Relaxed structures: P42/nmc ZrO2(101) on P2/c LuTaO4(11-1)

2 cells of ZrO2(101) on 1 of LuTaO4(11-1), with [010] along [101]; the film is strained by +4.1% and −5.0% in the plane and +1.4% along its normal. The learned potential PET-MAD placed the film on the substrate, for up to three pairs of terminations. DFT then relaxed up to 6 Å on each side of the interface, with the rest of the substrate held and the rest of the film rigid, and the same atoms of each slab alone.

The interface (12 Lu, 104 O, 12 Ta and 28 Zr atoms), relaxed in r2SCAN+rVV10:
156
Lattice="6.8425 0 0 3.2964 6.5736 0 0 0 51.84" pbc="T T F"
O 7.756 4.821 6.677
O 6.68 1.027 6.962
O 4.662 5.218 7.054
O 2.684 1.464 7.373
Lu 4.726 0.646 7.823
O 4.979 2.845 7.827
Ta 6.413 4.192 7.793
Ta 1.233 0.35 7.9
Lu 2.923 3.731 7.882
O 7.727 3.224 8.744
O 6.367 5.774 8.846
O 9.618 5.775 8.861
O 1.151 0.758 9.876
O 4.707 0.945 10.018
O 3.204 3.273 10.065
O 5.945 3.728 10.685
Ta 9.62 6.276 10.764
Lu 7.992 2.808 10.881
Lu 6.19 5.98 11.029
Ta 4.574 2.559 11.125
O 8.245 5.093 11.201
O 4.158 5.496 11.767
O 6.218 1.354 11.899
O 2.897 1.419 11.992
O 4.445 3.03 13.034
O 7.967 3.095 13.127
O 6.454 5.5 13.24
O 9.254 5.914 13.828
Ta 2.784 1.896 13.903
Lu 4.433 5.044 14.001
Lu 6.206 1.587 14.121
Ta 7.854 4.735 14.219
O 1.384 0.717 14.294
O 4.185 1.131 14.883
O 2.672 3.535 14.995
O 6.194 3.601 15.088
O 7.741 5.212 16.13
O 4.421 5.277 16.223
O 6.454 1.108 16.335
O 2.412 1.522 16.923
Ta 6.081 4.078 16.999
Lu 4.433 0.652 17.096
Lu 2.66 3.768 17.217
Ta 1.011 0.343 17.314
O 4.681 2.898 17.39
O 7.481 3.313 17.978
O 5.968 5.717 18.09
O 9.49 5.782 18.183
O 0.913 0.815 19.22
O 4.396 0.883 19.335
O 2.91 3.291 19.43
O 5.705 3.711 20.014
Ta 9.384 6.254 20.102
Lu 7.731 2.829 20.194
Lu 5.96 5.972 20.3
Ta 4.311 2.538 20.408
O 7.98 5.079 20.484
O 3.945 5.495 21.064
O 5.997 1.341 21.163
O 2.601 1.408 21.296
O 4.201 2.996 22.313
O 7.737 3.076 22.412
O 6.208 5.545 22.505
O 9.038 5.887 23.077
Ta 2.526 1.853 23.204
Lu 4.214 4.998 23.304
Lu 5.951 1.614 23.39
Ta 7.6 4.741 23.462
O 1.121 0.718 23.753
O 3.961 1.07 24.096
O 2.45 3.511 24.28
O 5.968 3.639 24.293
O 7.595 5.254 25.368
O 4.132 5.157 25.501
O 6.027 1.279 25.62
O 2.434 1.547 26.09
Zr 5.914 3.997 26.335
Zr 0.809 0.425 26.424
Zr 4.226 0.618 26.37
Zr 2.533 3.828 26.447
O 4.32 2.905 26.917
O 7.556 3.124 27.04
O 5.916 5.824 27.296
O 9.248 5.777 27.333
O 0.821 0.84 28.458
O 4.282 0.832 28.47
O 2.552 3.575 28.697
O 5.896 3.703 28.855
Zr 7.631 2.762 29.336
Zr 4.24 2.7 29.379
Zr 5.901 6.105 29.401
Zr 9.315 6.156 29.393
O 4.169 5.237 29.98
O 7.63 5.19 29.959
O 2.544 1.433 30.303
O 5.977 1.461 30.298
O 4.25 3.072 31.427
O 7.671 3.072 31.427
O 5.907 5.847 31.774
O 9.329 5.847 31.774
Zr 4.197 4.931 32.348
Zr 7.618 4.931 32.348
Zr 2.576 1.75 32.372
Zr 5.998 1.75 32.372
O 0.866 0.842 32.959
O 4.287 0.842 32.959
O 2.521 3.608 33.292
O 5.942 3.608 33.292
O 4.209 5.198 34.426
O 7.631 5.198 34.426
O 2.571 1.399 34.773
O 5.992 1.399 34.773
Zr 0.86 0.483 35.347
Zr 4.282 0.483 35.347
Zr 2.536 3.876 35.371
Zr 5.957 3.876 35.371
O 4.247 2.968 35.957
O 7.668 2.968 35.957
O 5.902 5.734 36.291
O 9.323 5.734 36.291
O 0.873 0.751 37.425
O 4.294 0.751 37.425
O 2.53 3.525 37.771
O 5.952 3.525 37.771
Zr 4.241 2.609 38.345
Zr 7.663 2.609 38.345
Zr 5.917 6.002 38.369
Zr 9.338 6.002 38.369
O 4.206 5.094 38.956
O 7.628 5.094 38.956
O 2.565 1.287 39.289
O 5.986 1.287 39.289
O 4.269 2.887 40.409
O 7.69 2.887 40.409
O 5.928 5.737 40.727
O 9.349 5.737 40.727
Zr 4.219 4.784 41.255
Zr 7.64 4.784 41.255
Zr 2.593 1.67 41.399
Zr 6.014 1.67 41.399
O 0.887 0.731 41.995
O 4.308 0.731 41.995
O 2.543 3.554 42.218
O 5.964 3.554 42.218
O 4.25 5.117 43.295
O 7.671 5.117 43.295
O 2.61 1.504 43.746
O 6.031 1.504 43.746
Zr 0.902 0.339 44.182
Zr 4.323 0.339 44.182
Zr 2.564 3.886 44.341
Zr 5.985 3.886 44.341
O 4.279 3.179 45.13
O 7.7 3.179 45.13
O 5.949 5.894 45.111
O 9.371 5.894 45.111

The strained slab of P42/nmc ZrO2(101) alone (56 O and 28 Zr atoms), relaxed in r2SCAN+rVV10:
84
Lattice="6.8425 0 0 3.2964 6.5736 0 0 0 33.6" pbc="T T F"
O 2.543 1.163 7.037
O 5.965 1.163 7.037
O 4.167 5.016 7.056
O 7.588 5.016 7.056
Zr 0.837 0.447 7.819
Zr 4.258 0.446 7.819
Zr 2.494 3.982 7.975
Zr 5.915 3.982 7.974
O 4.211 2.822 8.42
O 7.633 2.822 8.42
O 5.868 5.794 8.851
O 9.289 5.795 8.851
O 0.857 0.778 9.941
O 4.278 0.778 9.941
O 2.513 3.621 10.161
O 5.934 3.62 10.16
Zr 4.227 2.67 10.759
Zr 7.648 2.67 10.759
Zr 5.896 6.123 10.896
Zr 9.317 6.123 10.896
O 4.189 5.173 11.433
O 7.61 5.173 11.433
O 2.552 1.456 11.738
O 5.973 1.456 11.738
O 4.252 3.057 12.866
O 7.673 3.057 12.866
O 5.91 5.832 13.212
O 9.331 5.832 13.212
Zr 2.579 1.735 13.811
Zr 6 1.735 13.811
Zr 4.199 4.916 13.787
Zr 7.621 4.916 13.787
O 0.868 0.828 14.397
O 4.289 0.828 14.397
O 2.523 3.593 14.73
O 5.944 3.593 14.73
O 4.212 5.183 15.864
O 7.633 5.183 15.864
O 2.573 1.385 16.211
O 5.994 1.385 16.211
Zr 0.863 0.468 16.785
Zr 4.284 0.468 16.785
Zr 2.538 3.861 16.809
Zr 5.959 3.861 16.809
O 4.249 2.953 17.396
O 7.67 2.953 17.396
O 5.904 5.719 17.729
O 9.325 5.719 17.729
O 0.875 0.736 18.863
O 4.296 0.736 18.863
O 2.533 3.51 19.21
O 5.954 3.51 19.21
Zr 4.244 2.594 19.784
Zr 7.665 2.594 19.784
Zr 5.919 5.987 19.808
Zr 9.34 5.987 19.808
O 4.209 5.079 20.394
O 7.63 5.079 20.394
O 2.567 1.272 20.727
O 5.988 1.272 20.727
O 4.271 2.872 21.847
O 7.692 2.872 21.847
O 5.93 5.722 22.166
O 9.351 5.722 22.166
Zr 4.221 4.769 22.693
Zr 7.642 4.769 22.693
Zr 2.595 1.655 22.837
Zr 6.017 1.655 22.837
O 0.889 0.716 23.433
O 4.31 0.716 23.433
O 2.545 3.539 23.657
O 5.966 3.539 23.657
O 4.252 5.102 24.734
O 7.673 5.102 24.734
O 2.612 1.489 25.185
O 6.033 1.489 25.185
Zr 0.904 0.324 25.621
Zr 4.326 0.324 25.621
Zr 2.566 3.871 25.779
Zr 5.987 3.871 25.779
O 5.952 5.879 26.549
O 9.373 5.879 26.549
O 4.281 3.164 26.569
O 7.702 3.164 26.569
